Relaxed point defects in CaGaSnN3 (Cc)

Each is one defect in a periodic cell, named by the atoms that it adds and removes. Nearby atoms may have rearranged, and its site needn't be the most stable one. Unless it was free, the lattice is the bulk crystal's, which may come from another functional.

Sn in place of one N atom (Ca12Ga12N35Sn13, charge +7), loosely relaxed in r2SCAN:
72
Lattice="10.5965 0 0.0447 0.011 0 -10.8113 5.3038 9.141 -5.3833" pbc="T T T"
N 7.276 8.417 -14.036
N 13.691 8.364 -13.919
N 8.542 5.127 -13.701
N 5.202 4.844 -13.61
Ca 5.238 7.294 -13.545
N 10.672 7.747 -13.492
Ga 12.457 6.994 -13.257
Sn 8.744 7.224 -13.347
N 2.893 3.628 -11.504
Sn 8.921 4.906 -11.439
N 12.872 6.741 -11.391
Ca 4.68 5.041 -11.251
N 8.626 1.143 -11.212
N 8.44 6.92 -11.17
N 7.036 4.134 -11.15
N 5.522 1.17 -10.958
N 5.48 7.307 -10.963
N 10.672 4.234 -10.943
Ca 10.868 1.905 -10.751
Sn 3.625 1.844 -10.732
Ca 10.702 7.906 -10.737
Ga 7.139 8.402 -10.747
Ga 12.377 5.051 -10.623
Ga 7.09 2.194 -10.537
Sn 14.116 8.134 -10.541
Sn 6.773 6.031 -9.762
N 7.17 7.96 -8.76
N 3.362 2.11 -8.671
N 12.662 5.305 -8.718
N 7.415 2.389 -8.627
N 13.699 8.348 -8.54
N 10.72 1.89 -8.298
N 5.539 5.038 -8.305
N 10.581 7.74 -8.293
Ca 5.481 0.949 -8.075
Ca 10.599 4.246 -8.123
Ga 1.826 1.075 -7.976
Sn 3.504 4.078 -8.031
Sn 8.867 1.128 -7.88
Ga 12.366 7.072 -7.875
Ca 5.065 7.388 -7.696
Ga 6.854 3.806 -7.625
Sn 8.762 7.726 -7.471
N 2.105 0.912 -6.075
N 3.347 3.977 -5.979
N 12.711 6.94 -5.999
N 8.647 0.942 -5.814
N 7.261 3.859 -5.81
N 5.501 1.156 -5.653
N 10.697 4.36 -5.592
N 8.509 6.91 -5.605
Sn 3.679 1.993 -5.377
Ca 10.728 2.024 -5.412
N 5.279 7.478 -5.377
Ga 12.461 5.165 -5.282
Ca 5.29 5.125 -5.215
Ga 7.133 2.02 -5.141
Sn 8.827 4.963 -5.096
Ca 10.757 7.915 -5.124
Ga 7.043 8.107 -5.097
Sn 13.994 8.286 -5.131
N 12.684 5.306 -3.373
N 3.3 1.928 -3.336
N 7.315 2.333 -3.214
N 10.701 1.725 -2.914
Ca 10.819 4.075 -2.807
Ga 1.766 0.964 -2.656
Sn 3.362 3.888 -2.733
Ca 5.48 1.003 -2.643
Sn 8.786 1.144 -2.478
Ga 6.871 4.04 -2.513
N 2.438 0.38 -0.916

Sn in place of one N atom (Ca12Ga12N35Sn13, charge -1), loosely relaxed in r2SCAN:
72
Lattice="10.5965 0 0.0447 0.011 0 -10.8113 5.3038 9.141 -5.3833" pbc="T T T"
N 7.429 8.243 -14.095
N 13.706 8.24 -13.962
N 10.652 7.657 -13.702
Ca 5.321 7.251 -13.52
Sn 8.784 6.976 -13.278
Ga 12.402 6.976 -13.282
N 7.281 3.794 -11.357
N 12.674 6.85 -11.376
Ca 10.667 2.115 -11.301
N 3.257 3.879 -11.256
N 10.678 4.542 -11.332
N 8.483 6.905 -11.229
N 5.369 1.105 -11.117
N 5.361 7.354 -11.085
Ca 5.35 5.025 -10.731
Ca 10.637 7.846 -10.74
Sn 14.104 8.095 -10.66
Sn 3.535 1.897 -10.646
Ga 7.021 2.014 -10.632
Sn 8.82 4.929 -10.596
Ga 12.386 5.077 -10.614
Ga 7.068 8.106 -10.634
N 7.081 2.204 -8.695
N 12.732 5.331 -8.722
N 7.223 8.322 -8.711
N 3.533 2.02 -8.565
N 8.457 5.164 -8.561
N 13.851 8.253 -8.596
Sn 10.836 2.301 -8.487
N 5.337 4.886 -8.263
N 10.634 7.645 -8.279
Ca 5.407 0.85 -7.98
Sn 3.502 4.013 -7.988
Ca 5.286 7.186 -7.986
Ga 2.073 0.826 -7.881
Sn 8.641 1.083 -7.923
Ga 7.011 3.97 -7.933
Sn 8.656 7.137 -7.945
Ga 12.501 7.087 -7.922
Ca 10.674 4.947 -7.683
N 2.11 0.712 -5.951
N 7.223 3.796 -5.989
N 12.672 6.871 -6.001
N 3.234 3.9 -5.913
N 8.455 6.958 -5.89
N 8.491 0.912 -5.817
N 5.371 1.098 -5.543
Ca 10.69 2.002 -5.45
N 5.335 7.368 -5.532
N 10.642 4.448 -5.368
Ca 5.292 5.013 -5.348
Ca 10.615 7.902 -5.318
Sn 3.542 1.952 -5.24
Ga 7.028 2.034 -5.2
Sn 8.667 5.004 -5.205
Ga 12.475 5.128 -5.158
Ga 7.059 8.191 -5.192
Sn 14.07 8.174 -5.188
N 7.22 2.219 -3.281
N 12.749 5.265 -3.274
N 3.277 2.085 -3.186
N 8.442 5.074 -3.165
N 10.666 1.811 -2.948
Ca 10.665 4.248 -2.864
N 5.36 4.843 -2.88
Ca 5.341 0.924 -2.692
Ga 1.8 0.95 -2.601
Sn 8.759 1.073 -2.621
Sn 3.536 4.03 -2.498
Ga 7.022 3.962 -2.466
N 2.04 0.752 -0.677
N 8.501 0.935 -0.559

Sn in place of one N atom (Ca12Ga12N35Sn13, charge -3), relaxed in r2SCAN:
72
Lattice="10.5965 0 0.0447 0.011 0 -10.8113 5.3038 9.141 -5.3833" pbc="T T T"
N 7.203 8.248 -14.117
N 13.833 8.272 -13.954
N 12.452 5.403 -13.942
N 10.577 7.983 -13.815
Ca 5.263 7.168 -13.403
Sn 8.776 7.186 -13.35
Ga 12.283 7.197 -13.36
N 3.156 3.87 -11.682
N 12.481 6.997 -11.469
N 7.234 3.935 -11.347
N 10.536 4.238 -11.273
N 8.54 7.024 -11.286
N 8.658 1.062 -11.225
N 5.468 1.378 -11.188
Ga 12.278 5.043 -11.098
N 5.315 7.359 -11.013
Sn 3.54 2.004 -10.866
Ca 5.151 4.969 -10.752
Ca 10.805 1.989 -10.743
Sn 8.782 5.052 -10.682
Ga 7.053 8.152 -10.653
Ga 7.122 2.146 -10.619
Ca 10.605 7.996 -10.535
Sn 14.002 8.018 -10.519
N 3.377 1.816 -8.851
Sn 13.129 5.435 -8.822
N 7.4 2.217 -8.686
N 7.187 8.227 -8.725
N 8.706 5.154 -8.601
N 13.672 8.47 -8.472
N 10.745 1.79 -8.286
N 5.58 4.76 -8.274
Ca 5.159 7.095 -8.122
N 10.466 8.068 -8.086
Ga 1.878 0.91 -8.022
Sn 8.874 1.045 -7.898
Ca 5.458 1.058 -7.913
Ga 7.246 3.985 -7.928
Ca 10.687 4.095 -7.941
Sn 8.682 7.113 -7.918
Sn 3.911 3.584 -7.662
Ga 12.201 7.366 -7.662
N 2.13 0.752 -6.084
N 7.45 3.773 -6.009
N 8.394 6.923 -5.879
N 8.656 0.876 -5.835
N 12.421 7.134 -5.748
N 5.269 7.397 -5.692
N 10.717 4.309 -5.553
N 5.547 1.124 -5.377
Ca 10.778 1.898 -5.37
Ca 5.509 5.072 -5.369
Ca 10.403 8.243 -5.383
Sn 3.639 2.03 -5.35
Ga 7.224 2.047 -5.178
N 3.358 4.182 -5.158
Sn 8.828 5.024 -5.2
Ga 6.993 8.142 -5.235
Sn 14.056 8.211 -5.196
Ga 12.359 5.283 -5.085
N 3.286 1.991 -3.273
N 7.464 2.415 -3.281
N 8.542 5.231 -3.157
N 10.766 1.768 -2.979
Sn 3.474 4.089 -2.945
N 5.397 4.891 -2.913
Ca 5.455 1.219 -2.777
Ca 10.597 4.089 -2.787
Ga 1.839 0.889 -2.616
Sn 8.88 1.199 -2.486
Ga 7.072 4.109 -2.473
N 2.068 0.692 -0.701

Sn in place of one N atom (Ca12Ga12N35Sn13, charge +2, atomic moments summing to 0.6 μB), loosely relaxed in r2SCAN:
72
Lattice="10.5965 0 0.0447 0.011 0 -10.8113 5.3038 9.141 -5.3833" pbc="T T T"
N 7.362 8.285 -14.109
N 13.741 8.217 -13.966
N 10.638 7.791 -13.707
Ca 5.314 7.18 -13.529
Sn 8.798 7.046 -13.288
Ga 12.349 7.022 -13.277
N 7.32 3.808 -11.382
N 12.555 6.821 -11.357
N 3.263 3.932 -11.275
Ca 10.611 1.629 -11.236
N 8.548 6.911 -11.224
N 5.367 1.217 -11.12
N 5.345 7.343 -11.102
Sn 3.54 1.967 -10.695
N 10.702 3.977 -10.69
Ca 5.371 5.007 -10.738
Ca 10.621 7.986 -10.69
Ga 7.052 8.123 -10.693
Sn 14.068 8.083 -10.739
Ga 7.027 2.049 -10.649
Sn 8.798 4.929 -10.534
Ga 12.424 5.06 -10.543
N 7.248 8.372 -8.781
N 7.195 2.262 -8.724
N 12.713 5.363 -8.672
N 13.842 8.282 -8.678
N 3.441 2.114 -8.608
Sn 10.914 2.843 -8.606
N 8.536 5.183 -8.506
N 5.376 4.9 -8.265
N 10.633 7.745 -8.241
Sn 8.739 1.081 -8.055
Ca 5.291 7.229 -8.077
Ca 5.436 0.982 -7.997
Sn 8.65 7.194 -7.963
Ga 12.51 7.167 -7.962
Ga 2.169 0.847 -7.945
Ga 7.062 4.013 -7.907
Sn 3.527 4.106 -7.945
Ca 10.719 5.297 -7.375
N 2.009 0.782 -6.056
N 8.522 0.922 -5.957
N 7.259 3.816 -5.984
N 12.568 6.816 -6.017
N 3.23 3.943 -5.891
N 8.515 6.929 -5.891
N 5.346 1.178 -5.577
N 5.33 7.429 -5.609
Ca 5.33 5.036 -5.392
Sn 3.504 1.994 -5.263
Ca 10.628 1.974 -5.3
Ga 7.048 2.054 -5.253
N 10.637 4.317 -5.255
Ca 10.604 8.048 -5.33
Ga 7.1 8.138 -5.225
Sn 14.004 8.062 -5.208
Sn 8.687 4.982 -5.132
Ga 12.443 5.091 -5.079
N 7.259 2.258 -3.334
N 3.226 2.131 -3.216
N 12.665 5.278 -3.203
N 8.49 5.119 -3.096
N 5.367 4.833 -2.923
N 10.638 1.757 -2.838
Ca 5.327 1.027 -2.706
Ca 10.657 4.142 -2.698
Ga 1.822 0.965 -2.596
Sn 8.7 1.059 -2.607
Ga 7.033 3.986 -2.481
Sn 3.531 4.071 -2.519
N 2.116 0.713 -0.675
N 8.397 0.834 -0.556

Sn in place of one N atom (Ca12Ga12N35Sn13, charge +4, atomic moments summing to 0.7 μB), loosely relaxed in r2SCAN:
72
Lattice="10.5965 0 0.0447 0.011 0 -10.8113 5.3038 9.141 -5.3833" pbc="T T T"
N 7.319 8.428 -14.15
N 13.805 8.312 -13.945
N 10.699 7.775 -13.774
N 8.599 5.133 -13.739
N 5.371 4.91 -13.578
Ca 5.352 7.328 -13.469
Sn 8.786 7.253 -13.421
Ga 12.43 7.065 -13.299
N 3.204 3.963 -11.354
Sn 8.965 5.077 -11.376
N 12.636 6.946 -11.372
N 8.619 7.083 -11.333
N 8.591 0.975 -11.214
N 7.244 3.877 -11.246
N 10.743 4.264 -11.068
Ca 5.201 5.125 -11.078
N 5.419 7.413 -11.025
N 5.355 1.213 -10.877
Ca 10.699 8.197 -10.803
Ca 10.723 1.941 -10.697
Sn 3.462 2.034 -10.681
Ga 7.073 1.996 -10.663
Ga 12.4 5.178 -10.656
Sn 14.139 8.112 -10.581
Ga 7.146 8.18 -10.602
Sn 7.463 4.455 -8.996
N 12.622 5.348 -8.73
N 7.391 8.291 -8.684
N 3.221 2.164 -8.63
N 7.282 2.346 -8.584
N 13.919 8.231 -8.526
Ca 5.258 0.892 -8.392
N 10.745 7.966 -8.316
N 10.662 1.868 -8.201
N 5.476 4.632 -8.131
Sn 3.414 4.109 -8.004
Ca 10.663 4.231 -8.037
Ca 5.405 7.181 -8.014
Ga 1.794 1.014 -7.933
Sn 8.806 1.083 -7.866
Sn 8.903 7.117 -7.922
Ga 12.446 7.119 -7.923
Ga 6.216 3.148 -7.036
N 2.124 0.783 -6.036
N 5.489 1.621 -5.99
N 12.675 6.916 -6.011
N 3.265 4.023 -5.949
N 8.557 0.937 -5.803
N 8.532 7.009 -5.799
N 7.256 3.858 -5.618
N 5.363 7.447 -5.598
N 10.678 4.337 -5.535
Ca 10.715 1.932 -5.401
Ca 10.685 7.943 -5.385
Sn 3.526 2.066 -5.338
Ga 7.092 8.224 -5.256
Ca 5.272 5.185 -5.181
Ga 12.422 5.185 -5.232
Sn 14.082 8.14 -5.188
Sn 8.816 5.071 -5.141
Ga 7.213 2.026 -4.966
N 3.294 2.122 -3.279
N 12.727 5.351 -3.328
N 7.256 2.157 -3.077
N 10.71 1.743 -2.957
Ca 10.835 4.06 -2.833
Ga 1.826 0.939 -2.594
Sn 3.487 4.07 -2.597
Sn 8.874 1.027 -2.472
Ca 5.275 1.073 -2.457
Ga 6.998 3.983 -2.54
N 2.061 0.809 -0.679

Sn in place of one N atom (Ca12Ga12N35Sn13, charge +6, atomic moments summing to 0.7 μB), loosely relaxed in r2SCAN:
72
Lattice="10.5965 0 0.0447 0.011 0 -10.8113 5.3038 9.141 -5.3833" pbc="T T T"
N 7.267 8.418 -14.041
N 13.771 8.32 -13.902
N 8.553 5.159 -13.729
N 5.23 4.806 -13.621
N 10.707 7.8 -13.581
Ca 5.282 7.218 -13.516
Sn 8.784 7.259 -13.383
Ga 12.458 7.014 -13.265
N 2.933 3.676 -11.467
Sn 8.904 4.975 -11.399
N 12.81 6.785 -11.383
N 7.099 4.024 -11.258
N 8.529 7.016 -11.256
N 8.624 1.077 -11.22
Ca 4.857 4.919 -11.179
N 5.49 1.204 -10.972
N 10.669 4.262 -10.975
N 5.518 7.204 -10.895
Ca 10.844 1.928 -10.775
Ga 7.135 8.342 -10.761
Sn 3.586 1.854 -10.715
Ca 10.723 7.962 -10.726
Ga 7.11 2.159 -10.561
Ga 12.383 5.075 -10.625
Sn 14.148 8.09 -10.55
Sn 6.904 6 -9.546
N 3.324 2.117 -8.659
N 12.609 5.309 -8.707
N 7.158 8.095 -8.736
N 7.396 2.339 -8.639
N 13.707 8.327 -8.555
N 10.706 1.904 -8.312
N 5.45 4.971 -8.271
N 10.592 7.821 -8.265
Ca 5.439 0.99 -8.085
Ca 10.543 4.257 -8.14
Ga 1.799 1.071 -7.969
Sn 3.452 4.082 -8.01
Sn 8.87 1.105 -7.888
Ga 12.357 7.078 -7.876
Ga 6.861 3.792 -7.654
Ca 5.039 7.358 -7.706
Sn 8.759 7.762 -7.479
N 2.059 0.889 -6.062
N 3.298 3.963 -5.959
N 12.717 6.927 -6
N 8.65 0.907 -5.822
N 7.294 3.846 -5.841
N 5.473 1.196 -5.661
N 10.685 4.368 -5.604
N 8.516 6.937 -5.62
Sn 3.626 1.986 -5.359
Ca 10.706 2.034 -5.396
N 5.295 7.412 -5.396
Ga 12.44 5.161 -5.269
Ga 7.14 2.011 -5.162
Ca 5.291 5.062 -5.236
Ca 10.772 7.956 -5.176
Sn 8.824 4.987 -5.102
Ga 7.03 8.112 -5.1
Sn 14.026 8.237 -5.119
N 12.673 5.315 -3.359
N 3.266 1.962 -3.317
N 7.333 2.316 -3.247
N 10.68 1.758 -2.891
Ca 10.798 4.095 -2.788
Ga 1.74 0.949 -2.67
Sn 3.363 3.922 -2.697
Ca 5.452 1.074 -2.645
Sn 8.783 1.121 -2.488
Ga 6.917 4.018 -2.517
N 2.387 0.419 -0.886

Sn in place of one Ca atom (Ca11Ga12N36Sn13, charge +2), loosely relaxed in r2SCAN:
72
Lattice="10.5965 0 0.0447 0.011 0 -10.8113 5.3038 9.141 -5.3833" pbc="T T T"
N 7.329 8.336 -14.105
N 13.846 8.214 -13.954
N 10.677 7.883 -13.678
Ca 5.368 7.155 -13.453
Ga 12.385 7.05 -13.297
Sn 8.805 7.139 -13.337
N 7.324 3.833 -11.415
N 12.597 6.851 -11.363
N 1.811 0.925 -11.347
N 3.244 3.948 -11.319
N 8.562 6.989 -11.262
N 8.754 1.024 -11.218
N 5.382 1.243 -11.044
N 5.37 7.346 -11.002
N 10.669 4.102 -10.927
Ca 5.35 4.995 -10.781
Ca 10.658 8.077 -10.753
Sn 3.51 2.017 -10.659
Sn 10.643 1.983 -10.68
Ga 7.089 2.106 -10.615
Sn 8.762 5.021 -10.622
Ga 12.429 5.085 -10.579
Sn 14.086 8.078 -10.62
Ga 7.08 8.177 -10.62
N 7.33 2.251 -8.706
N 12.611 5.288 -8.668
N 7.318 8.367 -8.687
N 10.668 1.727 -8.551
N 3.234 2.134 -8.61
N 8.548 5.175 -8.571
N 13.836 8.234 -8.546
N 5.372 4.806 -8.328
N 10.673 7.876 -8.304
Ca 5.351 1.098 -8.055
Ca 5.357 7.16 -8.081
Ga 1.817 0.951 -7.974
Sn 8.77 1.028 -7.954
Ca 10.653 4.14 -8.022
Sn 8.8 7.152 -7.951
Ga 7.087 4.011 -7.913
Sn 3.498 4.094 -7.947
Ga 12.381 7.064 -7.902
N 1.971 0.809 -6.043
N 7.337 3.85 -5.995
N 12.633 6.929 -5.974
N 8.57 0.921 -5.892
N 3.215 3.963 -5.891
N 8.515 7.068 -5.886
N 5.363 1.29 -5.605
N 10.658 4.337 -5.597
N 5.372 7.333 -5.628
Ca 5.349 4.974 -5.368
Sn 3.47 1.999 -5.261
Ca 10.642 1.988 -5.257
Ca 10.65 8.03 -5.328
Ga 7.095 2.092 -5.224
Sn 8.78 5.085 -5.24
Ga 12.383 5.149 -5.195
Sn 14.127 8.078 -5.196
Ga 7.043 8.163 -5.201
N 7.335 2.244 -3.292
N 12.611 5.298 -3.27
N 3.21 2.118 -3.184
N 8.531 5.184 -3.172
N 10.658 1.819 -2.856
N 5.366 4.81 -2.915
Ca 5.349 1.094 -2.708
Ga 1.755 0.982 -2.551
Sn 3.488 4.09 -2.574
Ca 10.643 4.159 -2.65
Sn 8.801 1.051 -2.547
Ga 7.083 4.011 -2.531

Sn in place of one Ca atom (Ca11Ga12N36Sn13, charge +1, atomic moments summing to 0.7 μB), relaxed in r2SCAN:
72
Lattice="10.5965 0 0.0447 0.011 0 -10.8113 5.3038 9.141 -5.3833" pbc="T T T"
N 7.33 8.334 -14.106
N 13.845 8.212 -13.957
N 10.678 7.884 -13.683
Ca 5.365 7.163 -13.459
Ga 12.386 7.048 -13.3
Sn 8.806 7.136 -13.339
N 7.316 3.844 -11.405
N 12.609 6.868 -11.368
N 3.251 3.959 -11.31
N 8.551 7.003 -11.269
N 8.672 0.985 -11.237
N 5.378 1.252 -11.039
N 5.372 7.351 -11.007
N 10.675 4.193 -10.932
Ca 5.351 5.001 -10.772
Ca 10.657 8.066 -10.751
Sn 3.502 2.01 -10.667
Sn 10.641 1.994 -10.656
Ga 7.085 2.101 -10.62
Sn 8.769 5.036 -10.625
Ga 12.43 5.109 -10.581
Sn 14.092 8.087 -10.615
Ga 7.082 8.18 -10.619
N 7.324 2.25 -8.703
N 12.623 5.296 -8.666
N 7.321 8.358 -8.688
N 3.239 2.131 -8.608
N 8.536 5.18 -8.568
N 10.67 1.741 -8.464
N 13.837 8.233 -8.545
N 5.37 4.811 -8.321
N 10.674 7.874 -8.302
Ca 5.35 1.096 -8.056
Ca 5.356 7.166 -8.074
Ga 1.82 0.95 -7.963
Ca 10.651 4.154 -8.047
Sn 8.77 1.028 -7.949
Ga 7.085 4.01 -7.911
Sn 3.496 4.091 -7.948
Ga 12.385 7.067 -7.896
Sn 8.799 7.152 -7.942
N 1.992 0.804 -6.036
N 7.329 3.849 -5.992
N 12.628 6.911 -5.97
N 8.55 0.919 -5.888
N 3.219 3.959 -5.888
N 8.524 7.051 -5.877
N 5.363 1.283 -5.602
N 10.659 4.335 -5.619
N 5.371 7.325 -5.622
Ca 5.345 4.976 -5.362
Sn 3.475 1.998 -5.251
Ca 10.641 1.983 -5.327
Ca 10.654 8.042 -5.33
Ga 7.092 2.091 -5.217
Sn 8.786 5.072 -5.239
Ga 12.378 5.14 -5.195
Sn 14.117 8.082 -5.207
Ga 7.05 8.163 -5.208
N 7.333 2.248 -3.289
N 12.601 5.288 -3.266
N 3.22 2.119 -3.179
N 8.539 5.175 -3.169
N 10.662 1.787 -2.959
N 5.365 4.815 -2.914
Ca 5.355 1.092 -2.69
Ga 1.751 0.98 -2.555
Sn 3.487 4.09 -2.564
Ca 10.642 4.117 -2.635
Sn 8.811 1.055 -2.543
Ga 7.083 4.011 -2.522
N 1.856 0.886 -0.56

Sn in place of one Ga atom (Ca12Ga11N36Sn13, charge +1), loosely relaxed in r2SCAN:
72
Lattice="10.5965 0 0.0447 0.011 0 -10.8113 5.3038 9.141 -5.3833" pbc="T T T"
N 7.334 8.347 -14.108
N 13.843 8.227 -13.959
N 10.664 7.888 -13.689
Ca 5.364 7.193 -13.479
Sn 8.793 7.138 -13.343
Ga 12.382 7.088 -13.34
N 7.318 3.828 -11.408
N 12.613 6.994 -11.393
N 8.521 0.902 -11.282
N 3.315 3.925 -11.333
N 8.535 7.004 -11.279
N 10.589 4.248 -11.06
N 5.38 1.25 -11.022
N 5.368 7.362 -11.018
Ca 5.39 5.006 -10.775
Ca 10.613 8.116 -10.763
Ca 10.631 1.897 -10.747
Sn 3.511 1.957 -10.655
Ga 7.088 2.072 -10.621
Sn 8.747 5.049 -10.636
Sn 12.374 5.122 -10.616
Sn 14.12 8.147 -10.603
Ga 7.09 8.175 -10.621
N 7.325 2.255 -8.701
N 7.332 8.34 -8.701
N 3.228 2.138 -8.601
N 8.541 5.172 -8.575
N 12.6 5.274 -8.578
N 13.829 8.215 -8.545
N 10.668 1.778 -8.29
N 5.368 4.832 -8.315
N 10.671 7.869 -8.316
Ca 5.357 1.102 -8.075
Ca 5.361 7.193 -8.063
Ga 1.787 0.959 -7.942
Sn 8.789 1.049 -7.94
Ga 7.085 4.009 -7.919
Sn 3.52 4.07 -7.911
Ca 10.608 4.105 -7.948
Sn 8.797 7.14 -7.939
Ga 12.375 7.085 -7.864
N 2.031 0.789 -6.02
N 7.323 3.853 -5.999
N 8.532 0.939 -5.877
N 3.231 3.969 -5.858
N 12.606 6.889 -5.948
N 8.536 7.015 -5.878
N 5.368 1.297 -5.631
N 5.367 7.365 -5.615
N 10.658 4.299 -5.528
Ca 5.364 5.013 -5.367
Ca 10.657 1.932 -5.34
Sn 3.489 1.994 -5.252
Ca 10.639 8.048 -5.325
Ga 7.083 2.098 -5.218
Sn 8.776 5.059 -5.227
Ga 12.373 5.132 -5.168
Sn 14.088 8.09 -5.209
Ga 7.085 8.173 -5.218
N 7.32 2.249 -3.295
N 3.233 2.119 -3.191
N 8.516 5.183 -3.17
N 12.601 5.293 -3.227
N 10.661 1.748 -2.894
N 5.376 4.838 -2.917
Ca 5.355 1.088 -2.661
Ca 10.609 4.099 -2.716
Sn 3.515 4.082 -2.605
Ga 1.784 0.953 -2.535
Sn 8.78 1.042 -2.527
Ga 7.082 4.006 -2.521
N 2.014 0.796 -0.61

Ga in place of one Sn atom (Ca32Ga33N96Sn31, charge -1), relaxed in r2SCAN:
192
Lattice="10.6075 0 -10.7666 10.5855 0 10.856 10.5965 -12.188 0.0447" pbc="T T T"
Sn 14.087 -4.091 -10.612
N 17.917 -9.943 -8.657
N 12.613 -0.798 -8.667
N 13.833 -3.958 -8.545
N 21.26 -10.403 -8.258
N 15.964 -7.364 -8.277
Ca 10.641 -1.973 -8.061
Ca 15.941 -5.011 -8.022
Sn 19.389 -11.143 -7.892
Ga 17.678 -8.181 -7.881
Ga 12.38 -5.129 -7.892
Sn 14.09 -1.995 -7.91
Ga 22.972 -11.222 -7.849
N 17.917 -8.35 -5.959
N 12.621 -5.292 -5.963
N 23.201 -11.385 -5.92
N 19.129 -11.268 -5.827
N 13.839 -8.22 -5.842
N 19.114 -5.179 -5.843
N 13.829 -2.124 -5.844
N 15.961 -10.921 -5.563
N 21.255 -7.866 -5.582
N 15.961 -4.832 -5.562
N 10.664 -1.789 -5.593
Ca 10.63 -4.151 -5.374
Ca 21.237 -10.208 -5.281
Ca 15.959 -7.192 -5.305
Ca 15.947 -1.09 -5.32
Sn 14.085 -10.184 -5.203
Sn 24.678 -10.186 -5.163
Ga 17.68 -10.102 -5.164
Ga 12.382 -7.058 -5.198
Sn 19.383 -7.139 -5.197
Sn 14.088 -4.089 -5.204
Ga 17.68 -4.017 -5.159
Sn 8.792 -1.044 -5.235
Ga 12.374 -0.961 -5.189
N 12.619 -6.893 -3.265
N 7.309 -3.845 -3.296
N 12.605 -0.79 -3.26
N 17.916 -9.936 -3.24
N 19.11 -7.005 -3.154
N 23.185 -6.897 -3.214
N 17.917 -3.853 -3.236
N 8.53 -0.919 -3.17
N 13.824 -10.053 -3.137
N 24.417 -10.061 -3.097
N 13.824 -3.959 -3.14
N 10.656 -4.318 -2.901
N 5.362 -1.257 -2.908
N 15.96 -1.265 -2.86
N 21.25 -10.378 -2.829
N 15.979 -7.367 -2.848
N 21.239 -4.332 -2.829
Ca 15.947 -11.082 -2.611
Ca 26.532 -11.096 -2.574
Ca 10.644 -8.046 -2.648
Ca 15.944 -5.008 -2.607
Ca 10.64 -1.964 -2.646
Ga 12.374 -11.222 -2.489
Sn 19.382 -11.142 -2.479
Sn 14.099 -8.085 -2.494
Sn 24.663 -8.095 -2.46
Ca 21.188 -8.008 -2.498
Sn 8.78 -5.052 -2.542
Ga 12.375 -5.13 -2.494
Ga 7.078 -2.082 -2.515
Ga 17.677 -2.093 -2.463
Sn 14.08 -1.995 -2.503
Ga 22.958 -11.213 -2.435
Ga 17.713 -8.176 -2.416
Sn 19.361 -5.079 -2.425
Ga 22.962 -5.13 -2.436
N 12.608 -11.39 -0.561
N 12.599 -5.29 -0.566
N 7.311 -2.253 -0.589
N 23.178 -11.376 -0.507
N 18.018 -8.315 -0.516
N 23.213 -5.296 -0.515
N 8.517 -5.181 -0.476
N 17.913 -2.264 -0.538
N 3.237 -2.122 -0.482
N 19.116 -11.284 -0.419
N 29.716 -11.279 -0.382
N 13.849 -8.207 -0.428
N 24.399 -8.224 -0.396
N 19.094 -5.265 -0.383
N 13.817 -2.122 -0.439
N 15.968 -10.902 -0.156
N 10.663 -7.876 -0.192
N 5.355 -4.834 -0.21
N 15.945 -4.823 -0.161
N 10.658 -1.795 -0.186
N 26.543 -10.929 -0.117
N 21.181 -7.814 -0.069
N 21.257 -1.813 -0.128
Ca 5.352 -1.074 0.04
Ca 10.637 -10.234 0.057
Ca 21.196 -10.168 0.106
Ca 16.043 -7.185 0.093
Ca 26.519 -7.19 0.124
Ca 21.197 -4.218 0.121
Ca 10.632 -4.143 0.059
Ca 15.945 -1.104 0.088
Sn 14.085 -10.18 0.195
Sn 24.664 -10.186 0.243
Ga 17.699 -10.057 0.231
Sn 8.78 -7.145 0.161
Ga 12.384 -7.054 0.212
Ga 19.375 -7.138 0.24
Sn 14.075 -4.092 0.196
Ga 7.068 -4.014 0.185
Ga 17.692 -4.048 0.23
Sn 8.786 -1.051 0.173
Sn 19.384 -1.058 0.215
Ga 1.774 -0.971 0.171
Ga 12.363 -0.956 0.215
Ga 28.264 -10.114 0.274
Ga 22.92 -7.063 0.259
N 12.598 -6.888 2.141
N 7.301 -3.848 2.112
N 12.601 -0.796 2.143
N 17.899 -9.95 2.171
N 8.516 -7.014 2.222
N 19.088 -7.012 2.202
N 23.215 -6.883 2.187
N 17.903 -3.841 2.16
N 8.525 -0.928 2.239
N 13.811 -10.056 2.26
N 24.416 -10.059 2.31
N 13.812 -3.963 2.263
N 19.115 -0.916 2.28
N 10.648 -4.315 2.512
N 5.359 -1.259 2.5
N 15.951 -1.26 2.548
N 21.247 -10.402 2.568
N 15.949 -7.361 2.557
N 21.244 -4.321 2.587
Ca 21.186 -8.015 2.707
Ca 15.934 -11.085 2.785
Ca 26.529 -11.093 2.832
Ca 10.632 -8.049 2.752
Ca 15.939 -5.005 2.775
Ca 10.638 -1.964 2.766
Sn 19.373 -11.146 2.916
Ga 17.694 -8.164 2.913
Sn 14.074 -8.091 2.894
Sn 24.668 -8.092 2.946
Sn 8.773 -5.052 2.868
Ga 12.363 -5.129 2.922
Sn 19.36 -5.091 2.882
Ga 7.073 -2.086 2.895
Ga 17.669 -2.088 2.936
Sn 14.074 -1.999 2.898
Ga 22.961 -11.219 2.961
N 12.594 -5.296 4.849
N 7.307 -2.254 4.823
N 23.199 -11.389 4.891
N 17.907 -8.347 4.855
N 17.9 -2.244 4.866
N 19.115 -11.277 4.985
N 13.809 -8.223 4.965
N 19.1 -5.183 4.966
N 13.814 -2.125 4.964
N 15.947 -10.924 5.25
N 21.253 -7.862 5.244
N 15.943 -4.828 5.242
N 10.654 -1.796 5.225
Ca 21.227 -10.21 5.481
Ca 15.936 -7.19 5.472
Ca 10.613 -4.155 5.487
Ca 15.931 -1.088 5.49
Ga 17.668 -10.105 5.635
Ga 12.355 -7.063 5.626
Sn 19.376 -7.14 5.609
Sn 14.068 -4.091 5.6
Ga 17.664 -4.013 5.629
Sn 8.781 -1.05 5.579
Ga 12.363 -0.964 5.624
N 17.897 -9.943 7.565
N 8.518 -0.922 7.644
N 12.592 -0.801 7.552
N 19.108 -7.015 7.68
N 13.806 -3.961 7.666
N 15.937 -7.362 7.943
N 21.246 -10.4 7.959
Ca 15.922 -5.005 8.187
Ca 10.626 -1.984 8.184
Sn 19.373 -11.144 8.319
Ga 17.657 -8.179 8.335
Sn 14.072 -1.998 8.308
N 17.892 -8.349 10.264
